Relaxed surfaces of Rb2V3O8 (P4bm)

Miller indices refer to the conventional cell with roughly a = 8.9 Å, c = 5.6 Å. A slab's termination, or an adsorbate's site, needn't be the most stable one. Unless it was free, the lattice is the bulk crystal's, which may come from another functional.

A (100) slab (16 O, 4 Rb and 6 V atoms, net moment 2 μB), relaxed in r2SCAN with the first 13 atoms held:
26
Lattice="5.6148 0 0 0 8.8844 0 0 0 25.8057" pbc="T T F"
O 2.14 3.753 6.81
Rb 5.575 5.509 7.766
V 2.617 3.137 8.233
O 4.248 3.191 8.351
O 2.008 1.425 8.483
V 2.624 0 9.432
O 4.222 0 9.432
O 2.022 4.442 9.432
O 2.06 7.174 10.183
V 2.668 5.631 10.621
O 4.299 5.599 10.588
Rb 0.004 2.938 10.936
O 2.06 0.751 11.142
O 2.047 5.09 12.148
Rb 5.56 7.271 12.386
V 2.652 1.025 12.757
O 4.278 1.022 12.764
O 2.075 2.542 13.438
O 4.341 4.224 13.479
V 2.755 4.351 13.692
O 2.079 8.541 13.756
O 2.244 5.663 14.829
O 4.366 7.556 14.984
V 2.738 7.399 15.069
Rb 0.121 0.998 15.506
O 2.188 8.05 16.448

A (100) slab with H2O added as an adsorbate (2 H, 33 O, 8 Rb and 12 V atoms, net moment 4 μB), relaxed in r2SCAN with the first 26 atoms held:
55
Lattice="5.6148 8.8844 0 -5.6148 8.8844 0 0 0 25.8057" pbc="T T F"
O 2.14 3.753 6.81
O 2.14 12.637 6.81
Rb -0.039 5.509 7.766
Rb -0.039 14.393 7.766
V -2.998 12.021 8.233
V 2.617 12.021 8.233
O -1.366 3.191 8.351
O -1.366 12.076 8.351
O -3.606 10.31 8.483
O 2.008 10.31 8.483
O 2.022 4.442 9.432
V -2.991 8.884 9.432
O -1.393 8.884 9.432
V 2.624 8.884 9.432
O 4.222 8.884 9.432
O 2.022 13.327 9.432
O -3.555 7.174 10.183
O 2.06 7.174 10.183
V -2.947 5.631 10.621
O -1.316 5.599 10.588
V 2.668 5.631 10.621
O -1.316 14.483 10.588
Rb 0.004 2.938 10.936
Rb 0.004 11.822 10.936
O -3.555 9.636 11.142
O 2.06 9.636 11.142
O 2.099 5.115 12.17
O 2.05 14.052 12.173
Rb -0.104 16.343 12.284
Rb -0.001 7.377 12.373
V 2.633 10.054 12.735
V -3.018 9.947 12.757
O -1.39 10.046 12.818
O 4.256 10.038 12.768
O -3.754 11.415 13.267
O 2.037 11.595 13.36
O -1.231 4.243 13.606
V 2.758 13.334 13.713
O -3.557 8.565 13.786
O 2.002 8.799 13.784
V 2.354 4.354 13.9
O -1.739 12.951 14.262
H -0.046 4.013 14.653
O 1.978 6.061 14.698
O -3.383 5.686 14.876
O 4.332 7.644 14.878
O -1.251 7.582 14.97
V -2.876 7.446 15.081
V 2.696 7.629 15.052
O 0.762 3.951 15.255
Rb 0.011 10.07 15.489
Rb 0.115 0.961 15.68
H 0.799 4.836 15.664
O -3.377 8.088 16.482
O 2.231 8.302 16.465

A (100) slab (32 O, 8 Rb and 12 V atoms, net moment 4 μB), relaxed in r2SCAN with the first 26 atoms held:
52
Lattice="5.6148 8.8844 0 -5.6148 8.8844 0 0 0 25.8057" pbc="T T F"
O 2.14 3.753 6.81
O 2.14 12.637 6.81
Rb -0.039 5.509 7.766
Rb -0.039 14.393 7.766
V -2.998 12.021 8.233
V 2.617 12.021 8.233
O -1.366 3.191 8.351
O -1.366 12.076 8.351
O -3.606 10.31 8.483
O 2.008 10.31 8.483
O 2.022 4.442 9.432
V -2.991 8.884 9.432
O -1.393 8.884 9.432
V 2.624 8.884 9.432
O 4.222 8.884 9.432
O 2.022 13.327 9.432
O -3.555 7.174 10.183
O 2.06 7.174 10.183
V -2.947 5.631 10.621
O -1.316 5.599 10.588
V 2.668 5.631 10.621
O -1.316 14.483 10.588
Rb 0.004 2.938 10.936
Rb 0.004 11.822 10.936
O -3.555 9.636 11.142
O 2.06 9.636 11.142
O 2.047 5.091 12.149
O 2.049 13.974 12.148
Rb -0.052 7.273 12.382
Rb -0.055 16.144 12.396
V -2.962 9.909 12.757
O -1.335 9.908 12.762
V 2.654 9.909 12.757
O 4.279 9.903 12.764
O -3.535 11.427 13.438
O 2.078 11.427 13.439
O -1.267 4.222 13.47
O -1.275 13.107 13.491
V -2.861 13.237 13.694
V 2.763 13.234 13.689
O -3.531 8.538 13.754
O 2.077 8.542 13.753
O -3.359 5.664 14.826
O 2.236 5.664 14.83
O -1.242 7.565 14.988
O 4.361 7.553 14.985
V -2.869 7.401 15.069
V 2.732 7.399 15.069
Rb 0.123 0.99 15.515
Rb 0.122 9.905 15.485
O -3.426 8.051 16.447
O 2.184 8.055 16.446

A (100) slab with NH3 added as an adsorbate (3 H, 1 N, 32 O, 8 Rb and 12 V atoms, net moment 4 μB), relaxed in r2SCAN with the first 26 atoms held:
56
Lattice="5.6148 8.8844 0 -5.6148 8.8844 0 0 0 25.8057" pbc="T T F"
O 2.14 3.753 6.81
O 2.14 12.637 6.81
Rb -0.039 5.509 7.766
Rb -0.039 14.393 7.766
V -2.998 12.021 8.233
V 2.617 12.021 8.233
O -1.366 3.191 8.351
O -1.366 12.076 8.351
O -3.606 10.31 8.483
O 2.008 10.31 8.483
O 2.022 4.442 9.432
V -2.991 8.884 9.432
O -1.393 8.884 9.432
V 2.624 8.884 9.432
O 4.222 8.884 9.432
O 2.022 13.327 9.432
O -3.555 7.174 10.183
O 2.06 7.174 10.183
V -2.947 5.631 10.621
O -1.316 5.599 10.588
V 2.668 5.631 10.621
O -1.316 14.483 10.588
Rb 0.004 2.938 10.936
Rb 0.004 11.822 10.936
O -3.555 9.636 11.142
O 2.06 9.636 11.142
O 2.078 13.964 12.141
O 2.053 5.139 12.165
Rb -0.084 7.314 12.346
Rb -0.007 16.024 12.536
V 2.659 9.906 12.744
V -2.965 9.998 12.733
O -1.336 9.986 12.749
O 4.287 9.894 12.778
O 2.059 11.418 13.371
O -3.554 11.519 13.399
O -1.279 4.28 13.581
O -1.282 13.169 13.594
V 2.736 4.428 13.731
O 2.051 8.554 13.752
O -3.553 8.692 13.771
V 2.753 13.211 13.788
O -3.471 5.898 14.642
O 2.191 5.717 14.882
V -2.887 7.516 15.042
O -1.246 7.607 14.978
V 2.666 7.464 15.114
O 4.294 7.621 15.083
Rb 0.14 1.045 15.44
Rb 0.021 9.957 15.355
N 2.725 12.589 15.902
H 2.761 11.612 16.172
H -2.095 4.185 16.313
H 1.904 13.023 16.311
O -3.467 8.114 16.449
O 2.073 8.166 16.457

A (100) slab with NH3 added as an adsorbate (3 H, 1 N, 32 O, 8 Rb and 12 V atoms, net moment 4 μB), relaxed in r2SCAN with the first 26 atoms held:
56
Lattice="5.6148 8.8844 0 -5.6148 8.8844 0 0 0 25.8057" pbc="T T F"
O 2.14 3.753 6.81
O 2.14 12.637 6.81
Rb -0.039 5.509 7.766
Rb -0.039 14.393 7.766
V -2.998 12.021 8.233
V 2.617 12.021 8.233
O -1.366 3.191 8.351
O -1.366 12.076 8.351
O -3.606 10.31 8.483
O 2.008 10.31 8.483
O 2.022 4.442 9.432
V -2.991 8.884 9.432
O -1.393 8.884 9.432
V 2.624 8.884 9.432
O 4.222 8.884 9.432
O 2.022 13.327 9.432
O -3.555 7.174 10.183
O 2.06 7.174 10.183
V -2.947 5.631 10.621
O -1.316 5.599 10.588
V 2.668 5.631 10.621
O -1.316 14.483 10.588
Rb 0.004 2.938 10.936
Rb 0.004 11.822 10.936
O -3.555 9.636 11.142
O 2.06 9.636 11.142
O 2.033 13.978 12.145
O 2.052 5.099 12.152
Rb -0.041 7.339 12.296
Rb -0.063 16.147 12.427
V -2.959 9.906 12.757
O -1.333 9.911 12.757
V 2.654 9.907 12.759
O 4.277 9.909 12.757
O -3.529 11.427 13.427
O 2.067 11.426 13.433
O -1.289 4.234 13.458
O -1.26 13.114 13.457
V -2.845 13.228 13.685
V 2.737 13.229 13.678
O -3.514 8.534 13.76
O 2.084 8.536 13.756
O -3.377 5.642 14.836
O 2.268 5.652 14.838
O -1.209 7.476 14.904
V -2.838 7.372 15.046
O 4.357 7.584 15.04
V 2.732 7.399 15.08
H -0.372 4.408 15.48
Rb 0.091 9.835 15.512
Rb 0.189 1.067 15.603
N 0.035 4.058 16.345
H 0.854 4.644 16.479
O -3.304 8.029 16.452
O 2.132 8.017 16.455
H -0.611 4.332 17.078
